Relaxed structures: BeCd4Se5

In BeCd4Se5, every Cd atom was replaced by Mg or Zn. Each began in the structure of BeCd4Se5, and the atoms and the lattice relaxed within its symmetry.

BeCd4Se5 (I-4), relaxed in HSE06 (VASP):
{"group": "I-4", "cell": {"a": 9.354, "c": 5.954}, "sites": [["Be", "2a", 0, 0, 0], ["Cd", "8g", 0.1037, 0.2906, 0.5006], ["Se", "2d", 0, 0.5, 0.75], ["Se", "8g", 0.0848, 0.8204, 0.2155]]}

BeCd4Se5 (I-4), relaxed in PBEsol+D3(BJ) (VASP):
{"group": "I-4", "cell": {"a": 9.175, "c": 5.852}, "sites": [["Be", "2a", 0, 0, 0], ["Cd", "8g", 0.1034, 0.2898, 0.5004], ["Se", "2d", 0, 0.5, 0.75], ["Se", "8g", 0.0848, 0.8199, 0.2145]]}

BeMg4Se5 (I-4), relaxed in HSE06 (VASP):
{"group": "I-4", "cell": {"a": 9.122, "c": 5.801}, "sites": [["Be", "2a", 0, 0, 0], ["Mg", "8g", 0.1029, 0.2932, 0.5013], ["Se", "2d", 0, 0.5, 0.75], ["Se", "8g", 0.0881, 0.8162, 0.2227]]}

BeMg4Se5 (I-4), relaxed in PBEsol (GPAW):
{"group": "I-4", "cell": {"a": 9.107, "c": 5.796}, "sites": [["Be", "2a", 0, 0, 0], ["Mg", "8g", 0.1029, 0.2928, 0.5012], ["Se", "2d", 0, 0.5, 0.75], ["Se", "8g", 0.0878, 0.8164, 0.2218]]}

BeMg4Se5 (I-4), relaxed in PBEsol+D3(BJ) (VASP):
{"group": "I-4", "cell": {"a": 9.005, "c": 5.738}, "sites": [["Be", "2a", 0, 0, 0], ["Mg", "8g", 0.1029, 0.2926, 0.501], ["Se", "2d", 0, 0.5, 0.75], ["Se", "8g", 0.0876, 0.8164, 0.2214]]}

BeZn4Se5 (I-4), relaxed in HSE06 (VASP):
{"group": "I-4", "cell": {"a": 8.82, "c": 5.591}, "sites": [["Be", "2a", 0, 0, 0], ["Se", "2d", 0, 0.5, 0.75], ["Se", "8g", 0.0917, 0.8119, 0.23], ["Zn", "8g", 0.1017, 0.295, 0.5005]]}

BeZn4Se5 (I-4), relaxed in PBEsol (GPAW):
{"group": "I-4", "cell": {"a": 8.74, "c": 5.539}, "sites": [["Be", "2a", 0, 0, 0], ["Se", "2d", 0, 0.5, 0.75], ["Se", "8g", 0.0924, 0.8108, 0.2315], ["Zn", "8g", 0.1014, 0.2953, 0.5004]]}

BeZn4Se5 (I-4), relaxed in PBEsol+D3(BJ) (VASP):
{"group": "I-4", "cell": {"a": 8.652, "c": 5.485}, "sites": [["Be", "2a", 0, 0, 0], ["Se", "2d", 0, 0.5, 0.75], ["Se", "8g", 0.0921, 0.8113, 0.2305], ["Zn", "8g", 0.1014, 0.295, 0.5001]]}

BeZn4Se5 (I-4), held on the lattice of BeCd4Se5, relaxed in HSE06 (VASP):
{"group": "I-4", "cell": {"a": 9.354, "c": 5.954}, "sites": [["Be", "2a", 0, 0, 0], ["Se", "2d", 0, 0.5, 0.75], ["Se", "8g", 0.0924, 0.8114, 0.2318], ["Zn", "8g", 0.1019, 0.2957, 0.5029]]}

BeZn4Se5 (I-4), held on the lattice of BeCd4Se5, relaxed in PBEsol (GPAW):
{"group": "I-4", "cell": {"a": 9.261, "c": 5.897}, "sites": [["Be", "2a", 0, 0, 0], ["Se", "2d", 0, 0.5, 0.75], ["Se", "8g", 0.0931, 0.8101, 0.2337], ["Zn", "8g", 0.1016, 0.2961, 0.5022]]}

BeZn4Se5 (I-4), held on the lattice of BeCd4Se5, relaxed in r2SCAN (VASP):
{"group": "I-4", "cell": {"a": 9.348, "c": 5.957}, "sites": [["Be", "2a", 0, 0, 0], ["Se", "2d", 0, 0.5, 0.75], ["Se", "8g", 0.0932, 0.8103, 0.2335], ["Zn", "8g", 0.1015, 0.2962, 0.5025]]}

BeZn4Se5 (I-4), held on the lattice of BeCd4Se5, relaxed in PBEsol+D3(BJ) (VASP):
{"group": "I-4", "cell": {"a": 9.175, "c": 5.852}, "sites": [["Be", "2a", 0, 0, 0], ["Se", "2d", 0, 0.5, 0.75], ["Se", "8g", 0.0929, 0.8105, 0.233], ["Zn", "8g", 0.1015, 0.2959, 0.5018]]}
